Relaxed structures from a DFT study of the reaction N-AlMe(OiPr)* + H → N-AlMe(OCMe2)* + H2 (hydrogen abstraction by a radical; following N-H* + AlMe2(OiPr) → N-AlMe(OiPr)* + CH4; the grafted Al is bonded to one N and one NH2 of the surface) on AlN(10-10), with one NH2 on each top Al and one H on each top N

They can include metastable forms and reference structures, such as a clean host or a free molecule. Learned potentials proposed many of the starting structures, and made any amorphous part.

A slab (Al49C4H44N60O, net moment 1 μB), relaxed in r2SCAN+rVV10 with the first 72 atoms held:
158
Lattice="10.556 0 0 -4.6852 8.7729 0 0 0 30" pbc="T T F"
H 1.182 0.505 6
H 3.919 1.971 6
H 6.657 3.428 6
H -1.161 4.895 6
H 1.577 6.352 6
H 4.315 7.818 6
H 2.739 0.37 6.476
H 5.476 1.83 6.475
H 8.215 3.294 6.476
H 0.396 4.754 6.476
H 3.135 6.218 6.476
H 5.872 7.679 6.476
N 1.778 0.233 6.77
N 4.515 1.695 6.77
N 7.253 3.156 6.771
N -0.566 4.62 6.77
N 2.173 6.081 6.771
N 4.91 7.544 6.77
H 8.093 1.277 7.665
H 0.274 2.738 7.665
H 3.012 4.201 7.665
H 5.75 5.662 7.665
H -2.068 7.125 7.665
H 0.67 8.586 7.665
Al 1.391 0.721 8.49
Al 4.128 2.183 8.49
Al 6.866 3.645 8.49
Al -0.952 5.107 8.49
Al 1.786 6.569 8.49
Al 4.524 8.031 8.49
N 8.298 0.921 8.607
N 0.48 2.384 8.607
N 3.218 3.846 8.607
N 5.956 5.308 8.607
N -1.863 6.77 8.607
N 0.875 8.232 8.607
N 3.023 0.95 9.423
N 5.761 2.412 9.423
N -2.057 3.875 9.423
N 0.681 5.337 9.423
N 3.418 6.799 9.423
N -4.4 8.261 9.423
Al 6.633 0.752 9.457
Al 9.371 2.214 9.457
Al 1.553 3.676 9.457
Al 4.29 5.138 9.457
Al 7.028 6.6 9.457
Al -0.79 8.062 9.457
Al 0.003 0.001 11.213
N 6.924 0.212 11.232
Al 2.741 1.463 11.213
N -0.894 1.674 11.232
Al 5.479 2.925 11.213
N 1.843 3.136 11.232
Al -2.339 4.387 11.213
N 4.581 4.598 11.232
Al 0.398 5.849 11.213
N -3.237 6.06 11.232
Al 3.136 7.311 11.213
N -0.499 7.522 11.232
Al 5.278 0.001 12.131
N 1.648 0.213 12.116
Al 8.016 1.463 12.131
N 4.386 1.676 12.116
Al 0.198 2.925 12.131
N 7.124 3.138 12.116
Al 2.936 4.387 12.131
N -0.694 4.6 12.116
Al 5.673 5.849 12.131
N 2.043 6.062 12.116
Al -2.145 7.311 12.131
N 4.781 7.524 12.116
Al 1.371 0.729 13.909
N 8.295 0.942 13.919
Al 4.104 2.191 13.903
N 0.474 2.403 13.913
Al 6.846 3.653 13.906
N 3.214 3.871 13.922
Al -0.971 5.121 13.905
N 5.956 5.33 13.922
Al 1.768 6.582 13.908
N -1.867 6.793 13.927
Al 4.504 8.041 13.908
N 0.87 8.253 13.921
Al 6.648 0.732 14.816
N 3.013 0.942 14.809
Al -1.168 2.191 14.815
N 5.749 2.403 14.791
Al 1.56 3.655 14.807
N -2.059 3.87 14.804
Al 4.31 5.121 14.815
N 0.673 5.336 14.81
Al -3.511 6.576 14.826
N 3.413 6.792 14.819
Al -0.775 8.047 14.824
N 6.151 8.246 14.814
Al 10.544 0.01 16.588
N 6.926 0.21 16.608
Al 2.758 1.504 16.595
N -0.883 1.664 16.6
Al 5.442 2.914 16.576
N 1.829 3.136 16.586
Al 8.202 4.4 16.578
N 4.597 4.603 16.612
Al 0.393 5.88 16.587
N -3.234 6.06 16.637
Al 3.129 7.332 16.603
N -0.494 7.534 16.63
N 1.655 0.212 17.43
N 7.133 3.11 17.368
N -0.687 4.587 17.426
N 2.061 6.032 17.444
Al 5.265 0.065 17.505
Al 8.035 1.448 17.519
N 4.361 1.714 17.486
Al 0.207 2.904 17.528
Al 2.946 4.348 17.477
Al 5.691 5.798 17.535
Al -2.132 7.314 17.541
N 4.809 7.474 17.475
H 1.497 0.489 18.403
H 6.877 3.25 18.358
H -0.801 4.873 18.403
H 1.898 6.305 18.425
H 4.562 7.882 18.394
N 8.372 0.919 19.232
N 3.193 3.745 19.21
N 0.436 2.662 19.317
N -2.096 6.962 19.343
N 5.431 0.077 19.352
Al 4.366 2.065 19.433
H 2.244 3.477 19.514
N 5.95 5.47 19.497
H 9.272 1.254 19.566
H 6.81 6.069 19.627
H 1.674 8.693 19.736
H 0.837 1.895 19.841
O 5.82 3.047 19.788
H -1.398 6.356 19.77
H 8.257 4.007 19.867
H 3.465 4.467 19.871
H 5.193 6.016 19.926
H 0.139 8.224 19.873
H 7.71 1.18 19.954
H -0.041 3.258 19.985
H -2.175 7.758 19.97
C 6.168 4.206 20.429
H 2.352 0.807 20.644
C 7.656 4.143 20.768
C 3.255 1.362 20.935
H -2.559 5.034 21.294
H 7.816 3.272 21.404
H 3.812 0.685 21.593
H 2.883 2.184 21.559
H 4.311 4.539 21.555
C 5.385 4.446 21.718
H 5.732 5.349 22.222
H 5.548 3.591 22.377

A slab (Al49C4H44N60O, net moment 1 μB), relaxed in r2SCAN+rVV10 with the first 72 atoms held:
158
Lattice="10.556 0 0 -4.6852 8.7729 0 0 0 30" pbc="T T F"
H 1.182 0.505 6
H 3.919 1.971 6
H 6.657 3.428 6
H -1.161 4.895 6
H 1.577 6.352 6
H 4.315 7.818 6
H 2.739 0.37 6.476
H 5.476 1.83 6.475
H 8.215 3.294 6.476
H 0.396 4.754 6.476
H 3.135 6.218 6.476
H 5.872 7.679 6.476
N 1.778 0.233 6.77
N 4.515 1.695 6.77
N 7.253 3.156 6.771
N -0.566 4.62 6.77
N 2.173 6.081 6.771
N 4.91 7.544 6.77
H 8.093 1.277 7.665
H 0.274 2.738 7.665
H 3.012 4.201 7.665
H 5.75 5.662 7.665
H -2.068 7.125 7.665
H 0.67 8.586 7.665
Al 1.391 0.721 8.49
Al 4.128 2.183 8.49
Al 6.866 3.645 8.49
Al -0.952 5.107 8.49
Al 1.786 6.569 8.49
Al 4.524 8.031 8.49
N 8.298 0.921 8.607
N 0.48 2.384 8.607
N 3.218 3.846 8.607
N 5.956 5.308 8.607
N -1.863 6.77 8.607
N 0.875 8.232 8.607
N 3.023 0.95 9.423
N 5.761 2.412 9.423
N -2.057 3.875 9.423
N 0.681 5.337 9.423
N 3.418 6.799 9.423
N -4.4 8.261 9.423
Al 6.633 0.752 9.457
Al 9.371 2.214 9.457
Al 1.553 3.676 9.457
Al 4.29 5.138 9.457
Al 7.028 6.6 9.457
Al -0.79 8.062 9.457
Al 0.003 0.001 11.213
N 6.924 0.212 11.232
Al 2.741 1.463 11.213
N -0.894 1.674 11.232
Al 5.479 2.925 11.213
N 1.843 3.136 11.232
Al -2.339 4.387 11.213
N 4.581 4.598 11.232
Al 0.398 5.849 11.213
N -3.237 6.06 11.232
Al 3.136 7.311 11.213
N -0.499 7.522 11.232
Al 5.278 0.001 12.131
N 1.648 0.213 12.116
Al 8.016 1.463 12.131
N 4.386 1.676 12.116
Al 0.198 2.925 12.131
N 7.124 3.138 12.116
Al 2.936 4.387 12.131
N -0.694 4.6 12.116
Al 5.673 5.849 12.131
N 2.043 6.062 12.116
Al -2.145 7.311 12.131
N 4.781 7.524 12.116
Al 1.377 0.736 13.909
N 8.293 0.945 13.921
Al 4.108 2.193 13.911
N 0.477 2.405 13.917
Al 6.841 3.653 13.909
N 3.215 3.866 13.92
Al -0.974 5.117 13.906
N 5.952 5.329 13.916
Al 1.765 6.579 13.901
N -1.866 6.793 13.921
Al 4.504 8.044 13.904
N 0.87 8.254 13.919
Al 6.643 0.735 14.819
N 3.019 0.948 14.826
Al -1.169 2.198 14.819
N 5.747 2.406 14.819
Al 1.569 3.648 14.818
N 8.485 3.867 14.802
Al 4.312 5.113 14.817
N 0.676 5.327 14.798
Al -3.514 6.579 14.816
N 3.413 6.787 14.794
Al -0.775 8.046 14.822
N -4.4 8.257 14.796
Al -0.003 0.033 16.565
N 6.916 0.221 16.606
Al 2.775 1.478 16.625
N -0.875 1.686 16.606
Al 5.453 2.911 16.616
N 1.857 3.124 16.61
Al 8.192 4.407 16.581
N 4.593 4.592 16.611
Al 0.381 5.878 16.569
N 7.302 6.06 16.604
Al 3.113 7.341 16.561
N -0.501 7.537 16.612
N 1.66 0.182 17.441
N 7.138 3.111 17.432
N -0.687 4.582 17.394
N 2.057 6.035 17.41
N 4.779 7.532 17.384
Al 5.285 0.001 17.55
Al 8.043 1.435 17.527
Al 0.212 2.935 17.534
Al 2.945 4.381 17.482
Al 5.658 5.867 17.53
Al -2.13 7.263 17.533
N 4.389 1.68 17.574
H -0.913 4.991 18.318
H 1.821 6.409 18.342
H 4.543 7.891 18.322
H 1.496 0.448 18.413
H 6.955 3.32 18.42
N 8.405 0.862 19.231
N -1.815 6.618 19.203
N 1 8.15 19.226
N 0.478 2.72 19.328
N 3.258 3.875 19.269
N 5.666 5.64 19.336
Al 4.197 2.189 19.409
H 1.948 8.309 19.55
H 9.295 1.202 19.584
H 2.355 3.815 19.743
H 3.843 4.611 19.683
H 0.985 2.004 19.828
H 6.043 4.849 19.833
H -2.582 6.332 19.795
H -1.022 6.886 19.765
H 7.714 1.078 19.94
H 5.676 6.449 19.943
O 5.786 2.669 20.041
H -0.167 3.152 19.977
H 0.393 8.275 20.023
H 2.598 0.214 20.234
C 3.173 1.042 20.658
H 8.236 3.02 20.686
H 2.485 1.645 21.262
C 6.196 2.894 21.32
H 3.855 0.579 21.382
H 7.626 4.523 21.391
C 7.587 3.42 21.465
H 4.883 4.405 22.117
H 4.279 2.753 22.303
C 5.185 3.36 22.314
H 8.006 3.162 22.44
H 5.599 3.334 23.324

A slab (Al49C4H44N60O, net moment 1 μB), relaxed in r2SCAN+rVV10 with the first 72 atoms held:
158
Lattice="10.556 0 0 -4.6852 8.7729 0 0 0 30" pbc="T T F"
H 1.182 0.505 6
H 3.92 1.971 6
H 6.657 3.428 6
H -1.161 4.895 6
H 1.577 6.352 6
H 4.315 7.818 6
H 2.739 0.37 6.476
H 5.476 1.83 6.475
H 8.215 3.294 6.476
H 0.396 4.754 6.476
H 3.135 6.218 6.476
H 5.872 7.679 6.476
N 1.778 0.233 6.77
N 4.515 1.695 6.77
N 7.253 3.156 6.77
N -0.566 4.62 6.77
N 2.173 6.081 6.771
N 4.91 7.544 6.77
H 8.093 1.277 7.665
H 0.274 2.738 7.665
H 3.012 4.201 7.665
H 5.75 5.662 7.665
H -2.068 7.125 7.665
H 0.67 8.586 7.665
Al 1.391 0.721 8.49
Al 4.128 2.183 8.49
Al 6.866 3.645 8.49
Al -0.952 5.107 8.49
Al 1.786 6.569 8.49
Al 4.524 8.031 8.49
N 8.298 0.921 8.608
N 0.48 2.384 8.607
N 3.218 3.846 8.607
N 5.956 5.308 8.607
N -1.863 6.77 8.607
N 0.875 8.232 8.607
N 3.023 0.95 9.423
N 5.761 2.412 9.423
N -2.057 3.875 9.423
N 0.681 5.337 9.423
N 3.418 6.799 9.423
N -4.4 8.261 9.423
Al 6.633 0.752 9.457
Al 9.371 2.214 9.457
Al 1.553 3.676 9.457
Al 4.29 5.138 9.457
Al 7.028 6.6 9.457
Al -0.79 8.062 9.457
Al 0.003 0.001 11.213
N 6.924 0.212 11.232
Al 2.741 1.463 11.213
N -0.894 1.674 11.232
Al 5.479 2.925 11.213
N 1.844 3.136 11.232
Al -2.339 4.387 11.213
N 4.581 4.598 11.232
Al 0.398 5.849 11.213
N -3.237 6.06 11.232
Al 3.136 7.311 11.213
N -0.499 7.522 11.232
Al 5.278 0.001 12.131
N 1.648 0.214 12.116
Al 8.016 1.463 12.131
N 4.386 1.676 12.116
Al 0.198 2.925 12.131
N 7.124 3.138 12.116
Al 2.936 4.387 12.131
N -0.694 4.6 12.116
Al 5.673 5.849 12.131
N 2.043 6.062 12.116
Al -2.145 7.311 12.131
N 4.781 7.524 12.116
Al 1.377 0.736 13.909
N 8.293 0.945 13.922
Al 4.108 2.193 13.911
N 0.477 2.406 13.917
Al 6.841 3.653 13.909
N 3.215 3.866 13.92
Al -0.974 5.117 13.906
N 5.952 5.329 13.916
Al 1.765 6.579 13.902
N -1.866 6.794 13.921
Al 4.504 8.044 13.904
N 0.87 8.254 13.919
Al 6.643 0.735 14.82
N 3.019 0.948 14.826
Al -1.169 2.198 14.819
N 5.747 2.406 14.818
Al 1.569 3.649 14.818
N 8.485 3.867 14.803
Al 4.312 5.113 14.817
N 0.676 5.327 14.799
Al -3.515 6.579 14.816
N 3.412 6.788 14.795
Al -0.775 8.046 14.823
N -4.401 8.257 14.797
Al -0.004 0.033 16.565
N 6.916 0.221 16.606
Al 2.775 1.479 16.625
N -0.875 1.687 16.607
Al 5.452 2.911 16.615
N 1.857 3.124 16.61
Al 8.192 4.407 16.581
N 4.593 4.592 16.611
Al 0.381 5.878 16.57
N 7.301 6.06 16.605
Al 3.113 7.341 16.562
N -0.501 7.537 16.613
N 1.66 0.183 17.439
N 7.137 3.112 17.429
N -0.687 4.582 17.396
N 2.057 6.035 17.411
N 4.779 7.532 17.386
Al 5.285 0.001 17.549
Al 8.043 1.437 17.529
Al 0.213 2.935 17.535
Al 2.945 4.38 17.482
Al 5.657 5.867 17.531
Al -2.13 7.264 17.533
N 4.389 1.68 17.573
H -0.912 4.993 18.319
H 1.821 6.412 18.342
H 4.544 7.89 18.324
H 1.493 0.45 18.41
H 6.95 3.32 18.417
N 8.408 0.873 19.235
N -1.821 6.62 19.204
N 1.006 8.153 19.224
N 0.486 2.716 19.327
N 3.262 3.874 19.27
N 5.663 5.636 19.336
Al 4.198 2.187 19.408
H 9.304 1.204 19.578
H 1.951 8.325 19.55
H 2.36 3.818 19.746
H 3.848 4.611 19.68
H 1.006 2.005 19.821
H 6.032 4.839 19.83
H -2.59 6.317 19.784
H -1.04 6.894 19.779
H 5.686 6.443 19.946
H 7.728 1.096 19.952
O 5.788 2.668 20.031
H -0.16 3.135 19.983
H 0.396 8.261 20.021
H 2.554 0.247 20.227
H 8.226 3.194 20.525
C 3.168 1.044 20.657
H 2.514 1.66 21.286
C 6.256 2.866 21.294
H 3.842 0.536 21.357
C 7.618 3.475 21.386
H 7.579 4.578 21.419
H 4.873 4.242 22.201
H 8.133 3.159 22.297
H 4.427 2.543 22.393
C 5.276 3.225 22.359
H 5.755 3.222 23.34
